Relaxed structures from a DFT study of an N dangling bond (backed by two Si) near the interface of nitrided SiO2 on Si0.75Ge0.25(110) strained to Si

They can include metastable forms and reference structures, such as a clean host or a free molecule. Learned potentials proposed many of the starting structures, and made any amorphous part.

A reaction's end (Ge24H5N8O68Si131, net moment 1 μB), relaxed in r2SCAN:
236
Lattice="10.8886 0 0 0 11.5491 0 -0.7137 -0.4219 31.6983" pbc="T T T"
N 3.764 2.206 0.2
Si 1.355 7.785 0.515
Si 2.511 5.644 0.7
Si 7.746 1.81 0.863
Si 7.993 5.603 0.924
Si 6.685 7.548 0.913
Si 2.831 9.544 0.874
Si 6.532 11.381 0.894
Si 2.339 1.929 1.03
Si 7.962 9.505 1.017
Si 1.275 11.349 0.973
Si 6.572 3.786 1.125
Si 1.03 3.889 1.104
Ge 10.817 7.65 2.618
Si 9.306 1.806 2.708
Si 3.781 5.753 2.746
Si 9.35 5.743 2.822
Si 3.832 1.807 2.905
Ge 5.306 7.572 2.868
Si 3.952 9.529 2.897
Si 9.355 9.548 2.887
Si 5.22 11.457 2.85
Si 10.727 11.453 2.864
Ge 5.137 3.799 2.974
Si 10.586 3.777 2.968
Si 7.952 1.832 4.677
Si 2.502 5.708 4.726
Si 1.143 7.605 4.728
Si 6.583 -0.06 4.773
Si 1.14 3.795 4.809
Si 6.64 3.787 4.822
Si 8.001 5.717 4.771
Ge 2.524 9.53 4.807
Ge 7.976 9.537 4.834
Si 1.1 11.444 4.835
Ge 2.466 1.83 4.864
Si 6.612 7.584 4.851
Ge 9.285 1.811 6.685
Si 5.299 3.793 6.747
Si 3.894 5.683 6.661
Si 9.33 5.723 6.709
Si 10.689 7.627 6.692
Ge 3.927 1.842 6.813
Ge 10.701 3.783 6.774
Si 5.244 7.607 6.756
Si 3.905 9.534 6.766
Si 9.322 9.525 6.801
Si 5.287 11.433 6.752
Si 10.671 11.426 6.759
Ge 2.532 5.684 8.641
Si 1.147 7.63 8.643
Ge 1.16 -0.1 8.709
Si 6.618 -0.108 8.7
Si 7.952 1.818 8.682
Si 1.164 3.734 8.731
Si 6.606 3.738 8.684
Ge 7.965 5.693 8.669
Si 6.577 7.631 8.705
Si 2.548 9.507 8.689
Si 7.972 9.525 8.729
Si 2.528 1.846 8.758
Si 9.314 1.809 10.616
Si -0.179 3.701 10.649
Ge 5.239 3.752 10.639
Si 3.89 5.709 10.602
Si -0.162 7.647 10.619
Si 5.244 7.611 10.643
Si 3.853 9.489 10.648
Si -0.211 -0.104 10.671
Ge 5.234 -0.115 10.674
Si 3.845 1.822 10.697
Ge 9.374 5.681 10.655
Si 9.33 9.527 10.657
Si 7.952 1.803 12.542
Ge 2.497 5.683 12.535
Si 1.177 -0.117 12.579
Si 1.154 3.701 12.58
Si 6.603 3.703 12.589
Ge 7.945 5.674 12.636
Si 1.129 7.641 12.59
Si 6.559 7.61 12.59
Si 2.536 9.523 12.597
Ge 7.974 9.52 12.641
Si 6.591 -0.086 12.66
Si 2.533 1.793 12.653
Ge 9.291 1.806 14.511
Si -0.229 3.749 14.47
Si 5.24 3.671 14.488
Ge 3.936 5.659 14.499
Si -0.211 7.599 14.539
Si 5.267 7.647 14.54
Si 3.905 9.559 14.528
Ge -0.167 -0.147 14.551
Si 5.297 -0.115 14.649
Si 3.871 1.767 14.621
Si 9.344 5.673 14.572
Si 9.321 9.496 14.627
Si 1.113 3.725 16.357
Si 6.542 3.69 16.407
Si 2.506 5.595 16.381
Ge 1.279 7.617 16.413
Si 6.671 7.66 16.434
Si 2.43 1.813 16.518
Ge 7.936 1.785 16.54
Ge 7.917 5.639 16.508
Si 2.586 9.594 16.463
Si 1.109 -0.133 16.566
Si 8.081 9.515 16.637
Si 6.59 -0.2 16.679
Si 3.927 5.636 18.194
Si 5.224 7.562 18.23
Si 5.219 3.713 18.313
Si -0.152 3.768 18.304
Si 9.44 5.694 18.322
Si -0.006 7.5 18.379
Si -0.246 -0.08 18.545
Si 3.747 1.781 18.458
Si 9.349 1.866 18.455
Si 3.804 9.378 18.463
Si 5.079 -0.11 18.566
Si 9.482 9.374 18.606
O 0.966 3.962 19.519
O 6.343 4.004 19.523
H 8.489 1.934 19.669
O 3.196 5.832 19.658
O 5.94 7.466 19.708
O 2.752 8.889 19.653
O 0.731 0.205 19.839
O 9.059 5.926 19.935
N 0.655 7.081 19.985
O 8.617 9.018 19.971
O 5.631 0.395 20.093
N 3.16 1.411 20.121
Si 1.862 8.055 20.751
Si 1.666 1.031 20.86
Si 10.286 6.332 20.963
Si 4.619 1.283 21.057
Si 1.053 3.898 21.145
Si 6.011 4.033 21.12
O 4.967 2.837 21.332
Si 3.448 5.666 21.254
Si 5.914 7.127 21.285
O 0.891 2.324 21.496
N 5.192 5.535 21.543
Si 8.539 8.449 21.498
O 1.121 9.228 21.598
O 2.518 4.402 21.668
O 7.428 7.303 21.746
N -0.22 4.87 21.813
O 7.347 3.562 21.924
N 2.825 7.146 21.915
O 9.84 7.57 21.923
O 2.018 0.098 22.12
O 5.145 8.276 22.139
O 8.273 9.759 22.38
O 4.661 0.656 22.537
O 8.24 0.9 22.547
Si 1.717 10.201 22.735
Si 7.811 2.422 23.011
Si 3.8 8.095 23.024
O 3.076 9.515 23.294
Si 8.029 11.016 23.341
Si 10.014 4.497 23.381
O 9.187 3.09 23.582
Si 5.506 0.76 23.916
O 8.984 5.649 23.858
O 0.647 10.388 23.894
O 6.523 11.041 23.947
O 6.48 2.106 23.95
O 0.486 4.476 24.275
O 4.205 7.499 24.481
O 9.036 10.825 24.578
O 6.73 6.802 24.737
O 4.416 0.682 25.12
Si -0.351 10.609 25.112
Si 8.158 6.151 25.165
Si 5.321 6.935 25.525
O 0.774 6.824 25.614
Si 0.923 5.191 25.651
O 0.027 0.422 25.906
O 9.031 7.317 25.865
O 4.844 5.474 25.986
O 2.391 4.662 26.076
H 7.907 5.029 26.077
O -0.211 9.312 26.082
Si -0.385 7.725 26.366
Si 4.128 -0.101 26.513
O 5.002 10.111 26.487
O -0.234 4.736 26.691
Si 3.809 4.662 26.891
O 5.544 7.726 26.934
O 2.605 10.986 26.886
O 4.535 3.232 27.137
Si -0.455 0.776 27.408
O 8.945 0.137 27.555
Si 5.615 9.175 27.643
O -0.47 2.352 27.706
O 4.658 0.766 27.76
O 7.137 9.666 27.894
O -0.304 7.435 27.957
Si -0.186 3.9 28.057
Si 1.889 10.674 28.327
O 0.58 0.052 28.422
Si 4.75 2.232 28.399
O 3.566 5.295 28.367
O 1.51 9.121 28.596
Si 8.211 10.659 28.565
O 1.274 4.092 28.703
O 9.627 4.563 29.068
O 4.778 9.236 29.054
O 6.144 2.237 29.22
Si 0.681 7.84 29.169
O 9.363 9.734 29.22
O 3.576 2.6 29.442
Si 2.299 5.154 29.377
O 1.701 6.64 29.482
O 2.91 11.043 29.536
O 7.5 0.012 29.701
O 8.546 2.473 29.989
H 0.975 1.587 30.09
Si 7.252 1.537 30.194
Si 3.983 10.048 30.239
H 0.36 1.852 30.408
Si 9.078 3.926 30.443
N -0.103 8.032 30.708
Si 9.692 9.363 30.752
Si 3.533 3.11 30.987
N 2.622 4.603 30.966
O 5.011 10.898 31.148
O 8.034 4.933 31.156
O 3.151 9.085 31.263
O 5.018 3.575 31.428
H 5.081 7.141 31.417
O -0.53 10.681 31.444
O -0.621 3.624 31.468
O 8.299 8.981 31.453

A reaction's end (Ge24H5N8O68Si131, net moment 1 μB), relaxed in r2SCAN:
236
Lattice="10.8886 0 0 0 11.5491 0 -0.7137 -0.4219 31.6983" pbc="T T T"
O 5.207 3.416 0.039
N 2.455 2.963 0.178
Si 1.303 7.884 0.508
Si 2.521 5.872 0.662
Si 1.169 4.016 0.762
Si 7.817 5.507 0.839
Si 2.721 1.434 0.936
Si 7.753 1.777 0.875
Si 6.601 7.507 0.927
Si 2.806 9.581 0.904
Si 6.541 11.344 0.922
Si 7.91 9.438 1.006
Si 6.398 3.638 1.147
Si 1.178 11.291 1.062
Ge 10.756 7.567 2.575
Si 9.34 1.77 2.689
Si 10.778 3.648 2.74
Si 9.353 5.562 2.676
Si 3.753 5.72 2.752
Si 3.887 1.666 2.933
Ge 5.28 7.522 2.902
Si 3.95 9.489 2.913
Si 9.312 9.467 2.88
Si 5.297 11.365 2.921
Si 10.669 11.374 2.936
Ge 5.092 3.74 3.056
Si 7.979 1.794 4.672
Si 1.164 3.717 4.725
Si 8.053 5.612 4.708
Si 2.485 5.655 4.725
Si 1.111 7.54 4.701
Ge 2.492 1.748 4.844
Si 6.645 7.487 4.841
Ge 2.502 9.468 4.804
Si 6.651 11.412 4.813
Si 6.639 3.727 4.859
Ge 7.993 9.444 4.859
Si 1.09 11.389 4.868
Ge 9.294 1.766 6.689
Ge 10.727 3.723 6.714
Si 3.891 5.628 6.659
Si 9.345 5.656 6.68
Si 5.264 7.535 6.745
Si 10.698 7.565 6.692
Si 3.922 9.469 6.747
Ge 3.924 1.781 6.812
Si 5.293 3.737 6.772
Si 9.338 9.459 6.819
Si 5.301 11.38 6.756
Si 10.668 11.372 6.784
Ge 2.539 5.636 8.644
Ge 7.976 5.641 8.649
Si 1.161 7.582 8.64
Si 7.953 1.776 8.683
Si 1.173 3.684 8.699
Si 6.606 3.694 8.7
Si 6.584 7.578 8.703
Si 2.566 9.458 8.681
Si 7.974 9.476 8.735
Ge 1.172 11.401 8.72
Si 6.623 11.395 8.707
Si 2.541 1.798 8.761
Si 9.32 1.774 10.615
Si -0.171 3.665 10.626
Ge 9.383 5.646 10.642
Si 3.895 5.673 10.607
Si -0.155 7.613 10.616
Si 5.251 7.572 10.643
Si 3.862 9.452 10.647
Si -0.205 -0.141 10.676
Si 3.849 1.789 10.703
Ge 5.244 3.718 10.654
Si 9.334 9.491 10.661
Ge 5.239 11.401 10.681
Si 7.959 1.78 12.544
Ge 2.499 5.659 12.538
Si 1.181 -0.141 12.585
Si 1.155 3.677 12.57
Si 6.611 3.68 12.598
Ge 7.954 5.651 12.629
Si 1.133 7.618 12.591
Si 6.564 7.585 12.593
Si 2.542 9.499 12.597
Ge 7.978 9.496 12.647
Si 6.596 -0.109 12.667
Si 2.537 1.77 12.658
Ge 9.294 1.793 14.515
Si -0.225 3.737 14.466
Si 5.245 3.66 14.496
Ge 3.938 5.646 14.504
Si -0.208 7.589 14.541
Si 5.271 7.634 14.544
Si 3.909 9.546 14.532
Ge -0.164 -0.159 14.557
Si 3.874 1.757 14.627
Si 9.349 5.662 14.57
Si 9.323 9.484 14.635
Si 5.3 -0.126 14.657
Si 1.114 3.724 16.359
Si 6.546 3.69 16.414
Si 2.507 5.595 16.387
Ge 1.279 7.616 16.418
Si 6.668 7.659 16.444
Si 2.437 1.815 16.526
Ge 7.938 1.782 16.544
Ge 7.92 5.64 16.508
Si 2.589 9.592 16.468
Si 1.114 -0.132 16.57
Si 8.08 9.514 16.646
Si 6.589 -0.202 16.692
Si 3.925 5.649 18.203
Si 5.219 7.577 18.242
Si 5.225 3.732 18.32
Si -0.153 3.78 18.307
Si 9.44 5.708 18.326
Si -0.008 7.517 18.384
Si -0.238 -0.067 18.548
Si 3.757 1.799 18.467
Si 9.352 1.875 18.458
Si 3.797 9.393 18.478
Si 5.079 -0.1 18.586
Si 9.481 9.393 18.617
O 0.967 3.976 19.522
O 6.348 4.036 19.528
H 8.491 1.938 19.673
O 3.192 5.85 19.665
O 5.935 7.494 19.721
O 2.741 8.919 19.673
O 0.742 0.224 19.84
O 9.051 5.952 19.938
N 0.649 7.109 19.996
O 8.622 9.057 19.993
O 5.624 0.401 20.119
N 3.168 1.444 20.13
Si 1.85 8.084 20.769
Si 1.673 1.054 20.861
Si 10.279 6.357 20.965
Si 4.621 1.309 21.075
Si 1.05 3.918 21.148
Si 6.015 4.067 21.125
O 4.983 2.862 21.339
Si 3.442 5.69 21.261
Si 5.908 7.159 21.299
O 0.892 2.342 21.502
Si 8.54 8.485 21.517
N 5.188 5.564 21.552
O 1.11 9.25 21.632
O 2.514 4.424 21.675
N -0.226 4.892 21.809
O 7.419 7.348 21.763
O 7.355 3.613 21.932
N 2.815 7.168 21.927
O 9.833 7.59 21.934
O 2.042 0.115 22.111
O 5.132 8.302 22.157
O 8.291 9.792 22.415
O 8.227 0.946 22.531
O 4.66 0.703 22.567
Si 1.716 10.237 22.755
Si 7.818 2.467 23.012
Si 3.786 8.114 23.04
O 3.063 9.532 23.323
Si 8.032 11.071 23.346
Si 10.013 4.538 23.381
O 9.199 3.124 23.587
Si 5.517 0.816 23.939
O 8.972 5.681 23.858
O 0.659 10.489 23.915
O 6.495 2.158 23.963
O 6.528 11.092 23.963
O 0.488 4.553 24.272
O 4.19 7.505 24.495
O 9.046 10.937 24.585
O 6.727 6.85 24.743
Si -0.345 10.719 25.129
O 4.444 0.768 25.163
Si 8.164 6.214 25.163
Si 5.322 6.968 25.537
Si 0.923 5.297 25.631
O 0.778 6.931 25.59
O 9.036 7.406 25.819
O 0.027 0.524 25.942
O 4.881 5.491 26.007
O 2.385 4.765 26.069
H 7.929 5.116 26.107
O -0.222 9.412 26.085
Si -0.391 7.823 26.341
O 4.967 10.191 26.534
Si 4.12 -0.004 26.554
O -0.233 4.861 26.675
Si 3.788 4.744 26.903
O 5.529 7.792 26.931
O 2.584 11.112 26.901
O 4.399 3.292 27.266
Si -0.448 0.914 27.44
O 8.959 0.254 27.595
O -0.447 2.496 27.721
Si 5.608 9.236 27.657
O 4.622 0.85 27.826
O -0.326 7.532 27.936
O 7.138 9.737 27.867
Si -0.214 4.057 28.056
O 3.559 5.453 28.34
Si 1.875 10.825 28.35
O 0.612 0.259 28.474
Si 4.563 2.289 28.534
O 1.403 9.303 28.592
Si 8.173 10.765 28.557
O 1.205 4.336 28.777
O 9.504 4.676 28.983
Si 0.636 7.989 29.149
O 4.789 9.282 29.084
O 9.313 9.862 29.265
O 5.911 2.353 29.427
Si 2.304 5.394 29.355
O 1.763 6.889 29.427
O 3.3 2.567 29.527
O 7.361 0.117 29.623
O 2.928 11.109 29.553
O 8.39 2.573 29.889
Si 7.138 1.61 30.212
Si 8.949 4.012 30.342
Si 3.966 10.081 30.262
H 0.003 1.413 30.458
H -0.663 1.196 30.687
N -0.162 8.079 30.685
Si 9.588 9.359 30.77
N 2.715 4.899 30.932
Si 3.079 3.214 31.009
O 7.854 4.955 31.058
O 4.967 10.935 31.201
O 3.098 9.128 31.263
O 10.167 3.767 31.354
H 4.975 7.141 31.448
O 8.184 8.892 31.39
O -0.685 10.607 31.599

A reaction's end (Ge24H5N8O68Si131, net moment 1 μB), relaxed in r2SCAN:
236
Lattice="10.8886 0 0 0 11.5491 0 -0.7137 -0.4219 31.6983" pbc="T T T"
H 0.707 2.689 0.007
Si 1.355 7.742 0.508
Si 2.505 5.571 0.66
Si 0.786 3.968 0.803
Si 7.811 5.602 0.839
Si 7.76 1.795 0.908
Si 6.584 7.575 0.928
Si 2.798 9.528 0.9
Si 6.555 11.365 0.926
Si 7.953 9.472 1.024
Si 1.223 11.322 1.023
Si 2.382 1.822 1.161
Si 6.5 3.71 1.177
Ge 10.782 7.577 2.59
Si 9.305 1.761 2.735
Si 3.744 5.682 2.738
Si 9.29 5.667 2.71
Si 10.602 3.717 2.844
Ge 5.238 7.535 2.888
Si 3.924 9.507 2.919
Si 9.334 9.482 2.899
Si 5.248 11.398 2.889
Si 10.693 11.392 2.906
Si 3.843 1.73 2.974
Ge 5.106 3.745 3.036
Si 7.946 1.79 4.697
Si 1.12 3.747 4.739
Si 2.475 5.66 4.72
Si 7.997 5.667 4.724
Si 1.112 7.555 4.711
Si 6.59 7.524 4.845
Ge 2.49 9.489 4.817
Ge 7.963 9.47 4.849
Si 6.597 11.432 4.802
Ge 2.456 1.78 4.878
Si 6.636 3.743 4.851
Si 1.078 11.404 4.863
Ge 9.275 1.778 6.7
Ge 10.695 3.747 6.728
Si 3.874 5.642 6.657
Si 9.317 5.683 6.68
Si 10.679 7.584 6.691
Ge 3.901 1.805 6.827
Si 5.28 3.754 6.764
Si 5.229 7.562 6.755
Si 3.892 9.491 6.766
Si 9.311 9.476 6.813
Si 5.269 11.396 6.76
Si 10.647 11.386 6.777
Ge 2.519 5.651 8.642
Si 1.138 7.597 8.642
Si 7.936 1.79 8.69
Si 1.149 3.703 8.706
Si 6.592 3.71 8.694
Ge 7.956 5.661 8.652
Si 6.563 7.595 8.703
Si 2.538 9.475 8.693
Si 7.955 9.491 8.734
Ge 1.149 11.417 8.718
Si 6.604 11.41 8.704
Si 2.517 1.816 8.768
Si 9.303 1.787 10.62
Si -0.189 3.679 10.633
Ge 5.229 3.731 10.65
Si 3.879 5.685 10.604
Ge 9.365 5.659 10.644
Si -0.172 7.625 10.619
Si 5.234 7.585 10.643
Si -0.222 -0.127 10.677
Ge 5.223 -0.136 10.679
Si 3.833 1.801 10.705
Si 3.845 9.465 10.651
Si 9.318 9.504 10.661
Si 7.945 1.789 12.548
Ge 2.487 5.668 12.537
Si 1.169 -0.132 12.583
Si 1.144 3.687 12.571
Si 6.597 3.689 12.595
Ge 7.94 5.66 12.632
Si 1.121 7.627 12.591
Si 6.552 7.594 12.588
Si 2.529 9.508 12.601
Ge 7.966 9.506 12.647
Si 6.584 -0.1 12.663
Si 2.525 1.78 12.66
Ge 9.287 1.799 14.516
Si -0.235 3.743 14.465
Si 5.236 3.667 14.494
Ge 3.929 5.653 14.502
Si -0.216 7.595 14.542
Si 5.262 7.641 14.538
Si 3.901 9.553 14.531
Ge -0.171 -0.154 14.557
Si 3.866 1.763 14.626
Si 9.34 5.668 14.569
Si 9.316 9.49 14.634
Si 5.292 -0.12 14.653
Si 1.108 3.727 16.355
Si 6.541 3.695 16.411
Si 2.501 5.597 16.387
Ge 1.276 7.62 16.417
Si 6.667 7.664 16.429
Si 2.428 1.817 16.524
Ge 7.935 1.788 16.547
Ge 7.917 5.645 16.509
Si 2.589 9.594 16.471
Si 1.111 -0.132 16.569
Si 8.079 9.517 16.646
Si 6.59 -0.198 16.682
Si 3.925 5.649 18.198
Si 5.228 7.571 18.229
Si 5.219 3.728 18.316
Si -0.152 3.783 18.304
Si 9.441 5.712 18.326
Si -0.005 7.519 18.386
Si -0.24 -0.066 18.547
Si 3.755 1.794 18.458
Si 9.351 1.878 18.46
Si 3.807 9.389 18.478
Si 5.083 -0.099 18.57
Si 9.482 9.392 18.62
O 0.977 3.984 19.511
O 6.344 4.018 19.527
H 8.494 1.941 19.677
O 3.204 5.864 19.665
O 5.979 7.458 19.69
O 2.751 8.918 19.673
O 0.745 0.222 19.835
O 9.059 5.951 19.939
N 0.658 7.107 19.995
O 8.63 9.055 20
O 5.641 0.412 20.094
N 3.175 1.433 20.124
Si 1.861 8.082 20.768
Si 1.677 1.055 20.853
Si 10.289 6.352 20.964
Si 4.633 1.3 21.062
Si 1.063 3.921 21.137
Si 6.018 4.052 21.124
O 4.979 2.853 21.348
Si 3.455 5.694 21.26
Si 5.931 7.147 21.272
O 0.9 2.347 21.488
N 5.203 5.559 21.547
Si 8.554 8.474 21.521
O 1.12 9.251 21.627
O 2.525 4.427 21.667
N -0.215 4.887 21.803
O 7.434 7.334 21.762
O 7.361 3.585 21.922
N 2.832 7.172 21.93
O 9.848 7.581 21.938
O 2.035 0.126 22.114
O 5.149 8.313 22.093
O 8.311 9.773 22.429
O 4.691 0.665 22.542
O 8.26 0.92 22.554
Si 1.734 10.238 22.744
Si 7.829 2.445 23.008
Si 3.825 8.138 23.01
O 3.1 9.555 23.286
Si 10.033 4.515 23.373
Si 8.065 11.046 23.369
O 9.204 3.111 23.581
Si 5.534 0.785 23.92
O 9.012 5.667 23.872
O 0.693 10.461 23.925
O 6.501 2.134 23.951
O 6.558 11.071 23.978
O 0.519 4.484 24.246
O 4.266 7.58 24.472
O 9.082 10.887 24.607
O 6.777 6.847 24.764
O 4.445 0.718 25.128
Si -0.308 10.652 25.146
Si 8.199 6.175 25.184
Si 5.358 6.999 25.528
Si 0.957 5.187 25.625
O 0.841 6.827 25.603
O 9.095 7.324 25.884
O 0.076 0.443 25.982
O 4.824 5.552 25.962
O 2.408 4.603 26.056
H 7.928 5.056 26.093
O -0.158 9.326 26.076
Si -0.314 7.737 26.358
Si 4.172 -0.033 26.538
O 4.95 10.12 26.513
O -0.232 4.763 26.64
Si 3.837 4.673 26.853
O 5.591 7.77 26.951
O 2.634 11.15 26.954
O 4.681 3.301 27.088
Si -0.431 0.847 27.464
O 8.986 0.17 27.588
O 4.826 0.819 27.742
O -0.503 2.426 27.736
Si 5.612 9.217 27.669
O 7.107 9.774 27.936
Si -0.292 3.998 28.042
O -0.201 7.454 27.951
O 3.52 5.281 28.32
Si 4.902 2.303 28.351
Si 1.905 10.796 28.374
O 0.622 0.212 28.53
O 1.496 9.25 28.623
Si 8.229 10.716 28.603
O 1.107 4.264 28.801
O 9.382 4.645 28.9
O 4.768 9.251 29.081
O 6.269 2.343 29.228
Si 0.735 7.916 29.182
O 9.352 9.741 29.237
O 3.651 2.643 29.308
Si 2.279 5.241 29.363
O 1.829 6.777 29.494
O 2.959 11.113 29.576
O 7.587 0.107 29.75
O 8.645 2.586 30.201
Si 7.336 1.627 30.263
Si 3.991 10.057 30.275
Si 8.883 4.186 30.367
H 2.479 1.05 30.702
N -0.091 8.036 30.703
Si 9.678 9.344 30.768
Si 3.421 3.074 30.85
N 2.675 4.638 30.916
O 7.605 4.994 30.947
O 5.004 10.918 31.189
O 3.113 9.122 31.276
N 2.555 1.744 31.442
H 4.975 7.208 31.437
O 4.853 3.258 31.534
O 10.021 4.476 31.47
O 8.287 8.924 31.455
O -0.568 10.665 31.476

A reaction's end (Ge24H5N8O68Si131, net moment 1 μB), relaxed in HSE06:
236
Lattice="10.8886 0 0 0 11.5491 0 -0.7137 -0.4219 31.6983" pbc="T T T"
N 3.753 2.218 0.216
Si 1.361 7.79 0.529
Si 2.51 5.652 0.714
Si 7.736 1.803 0.875
Si 7.997 5.604 0.934
Si 6.694 7.548 0.929
Si 2.838 9.545 0.89
Si 6.534 11.369 0.91
Si 2.32 1.938 1.03
Si 7.971 9.502 1.039
Si 1.281 11.347 1.002
Si 6.575 3.787 1.139
Si 1.022 3.903 1.109
Ge 10.823 7.651 2.63
Si 9.303 1.806 2.714
Si 9.351 5.747 2.833
Si 3.779 5.76 2.756
Si 3.84 1.814 2.897
Ge 5.311 7.574 2.881
Si 3.958 9.529 2.912
Si 9.362 9.55 2.905
Si 5.219 11.458 2.857
Si 10.726 11.457 2.882
Ge 5.139 3.809 2.987
Si 10.579 3.779 2.972
Si 7.951 1.834 4.68
Si 2.503 5.709 4.733
Si 1.145 7.605 4.739
Si 6.581 -0.056 4.778
Si 1.142 3.797 4.807
Si 6.646 3.791 4.831
Si 8.004 5.72 4.779
Ge 2.524 9.533 4.816
Ge 7.974 9.54 4.844
Si 1.101 11.447 4.844
Ge 2.472 1.832 4.855
Si 6.615 7.583 4.864
Ge 9.285 1.812 6.686
Si 3.897 5.684 6.662
Si 9.334 5.726 6.713
Si 10.689 7.63 6.697
Ge 3.929 1.845 6.812
Si 5.302 3.796 6.751
Ge 10.704 3.785 6.773
Si 5.244 7.609 6.763
Si 3.91 9.536 6.771
Si 9.324 9.528 6.808
Si 5.29 11.435 6.755
Si 10.671 11.428 6.764
Ge 2.531 5.687 8.639
Si 1.148 7.635 8.642
Ge 1.163 -0.098 8.711
Si 6.621 -0.105 8.7
Si 7.952 1.82 8.681
Si 1.166 3.734 8.732
Si 6.608 3.739 8.685
Ge 7.966 5.696 8.67
Si 6.577 7.635 8.707
Si 2.551 9.508 8.69
Si 7.973 9.528 8.73
Si 2.531 1.849 8.757
Si 9.315 1.811 10.611
Si -0.177 3.7 10.647
Ge 5.239 3.755 10.638
Si 3.891 5.714 10.598
Si 5.245 7.613 10.641
Si -0.159 7.653 10.616
Si 3.853 9.488 10.646
Si -0.211 -0.101 10.669
Ge 5.232 -0.113 10.671
Si 3.844 1.825 10.694
Ge 9.379 5.684 10.654
Si 9.331 9.53 10.654
Si 7.953 1.805 12.532
Ge 2.494 5.686 12.528
Si 1.179 -0.115 12.572
Si 2.534 1.794 12.649
Si 1.155 3.701 12.575
Si 6.606 3.703 12.585
Ge 7.947 5.676 12.633
Si 1.128 7.647 12.586
Si 6.559 7.612 12.585
Si 2.536 9.525 12.591
Ge 7.973 9.523 12.636
Si 6.591 -0.082 12.655
Ge -0.166 -0.146 14.543
Ge 9.292 1.807 14.499
Si 5.241 3.67 14.48
Si -0.227 3.751 14.463
Ge 3.94 5.66 14.489
Si -0.213 7.602 14.531
Si 5.268 7.652 14.532
Si 3.907 9.563 14.517
Si 5.298 -0.113 14.64
Si 3.873 1.767 14.612
Si 9.348 5.674 14.566
Si 9.32 9.497 14.62
Si 1.118 3.725 16.348
Si 6.54 3.69 16.399
Si 2.506 5.595 16.368
Ge 1.282 7.62 16.401
Si 6.672 7.665 16.422
Si 2.587 9.599 16.448
Si 2.434 1.814 16.505
Ge 7.932 1.783 16.523
Ge 7.916 5.642 16.498
Si 1.114 -0.129 16.556
Si 8.079 9.518 16.627
Si 6.586 -0.202 16.669
Si 3.927 5.634 18.179
Si 5.218 7.562 18.211
Si 5.213 3.708 18.301
Si -0.153 3.77 18.289
Si 9.45 5.7 18.307
Si 3.746 1.776 18.448
Si 9.35 1.867 18.431
Si -0.002 7.506 18.37
Si 3.801 9.378 18.445
Si -0.242 -0.072 18.529
Si 5.072 -0.113 18.555
Si 9.486 9.381 18.588
O 0.945 3.963 19.516
O 6.335 3.996 19.508
H 8.496 1.931 19.648
O 3.197 5.834 19.64
O 2.75 8.89 19.632
O 5.927 7.469 19.688
O 0.719 0.224 19.829
O 9.074 5.922 19.919
N 0.658 7.088 19.974
O 8.622 9.032 19.951
O 5.62 0.388 20.08
N 3.157 1.403 20.105
Si 1.869 8.059 20.735
Si 1.663 1.036 20.85
Si 10.29 6.338 20.949
Si 4.613 1.28 21.043
Si 1.05 3.907 21.139
Si 6.002 4.027 21.102
Si 3.449 5.671 21.233
O 4.954 2.835 21.308
Si 5.913 7.125 21.261
O 0.904 2.333 21.491
N 5.192 5.534 21.518
Si 8.537 8.458 21.472
O 1.132 9.227 21.588
O 2.514 4.416 21.652
O 7.427 7.311 21.712
N -0.217 4.882 21.812
O 7.33 3.552 21.91
N 2.836 7.152 21.895
O 9.834 7.578 21.9
O 2.012 0.098 22.105
O 5.152 8.27 22.122
O 8.269 9.766 22.354
O 4.668 0.664 22.527
O 8.242 0.907 22.534
Si 1.726 10.201 22.723
Si 7.808 2.423 22.998
Si 3.809 8.097 23.004
O 3.089 9.517 23.268
Si 8.036 11.02 23.319
Si 10.01 4.505 23.375
O 9.178 3.101 23.561
Si 5.514 0.759 23.905
O 6.486 2.104 23.944
O 8.981 5.652 23.86
O 0.67 10.381 23.893
O 6.534 11.046 23.93
O 0.474 4.475 24.278
O 4.216 7.515 24.466
O 9.054 10.823 24.544
O 6.728 6.791 24.753
O 4.43 0.671 25.114
Si -0.344 10.594 25.097
Si 8.153 6.135 25.172
Si 5.315 6.95 25.524
O 0.765 6.802 25.638
Si 0.913 5.172 25.661
O 0.032 0.398 25.906
O 9.025 7.288 25.887
O 4.81 5.504 25.993
O 2.38 4.642 26.083
H 7.902 5 26.068
O -0.222 9.29 26.054
Si -0.393 7.712 26.373
Si 4.142 -0.092 26.516
O 5.057 10.151 26.527
O -0.235 4.704 26.699
Si 3.793 4.679 26.902
O 5.539 7.747 26.926
O 2.633 10.951 26.882
O 4.551 3.273 27.163
Si -0.438 0.755 27.409
O 8.967 0.11 27.564
O -0.464 2.328 27.717
Si 5.636 9.178 27.665
O 4.619 0.81 27.752
O 7.16 9.64 27.935
O -0.312 7.451 27.968
Si -0.193 3.877 28.067
Si 1.914 10.655 28.324
O 0.615 0.048 28.413
Si 4.745 2.258 28.412
O 3.531 5.311 28.372
O 1.517 9.112 28.605
Si 8.226 10.653 28.586
O 1.256 4.082 28.731
O 9.609 4.542 29.062
O 4.795 9.221 29.073
O 6.136 2.231 29.231
Si 0.673 7.843 29.183
O 9.377 9.745 29.256
Si 2.278 5.151 29.392
O 3.578 2.623 29.461
O 1.671 6.63 29.503
O 2.932 11.022 29.532
O 7.508 0.023 29.7
O 8.529 2.482 30.025
H 0.834 1.425 30.145
Si 7.243 1.537 30.207
Si 3.995 10.031 30.252
H 0.327 1.841 30.492
Si 9.073 3.933 30.453
N -0.098 8.037 30.728
Si 9.698 9.363 30.784
Si 3.532 3.127 31.004
N 2.619 4.613 30.982
O 8.044 4.947 31.172
O 5.019 10.878 31.165
O 3.153 9.086 31.28
O 5.016 3.578 31.45
H 5.095 7.15 31.431
O -0.612 3.641 31.463
O 8.306 8.978 31.478
O -0.526 10.673 31.483
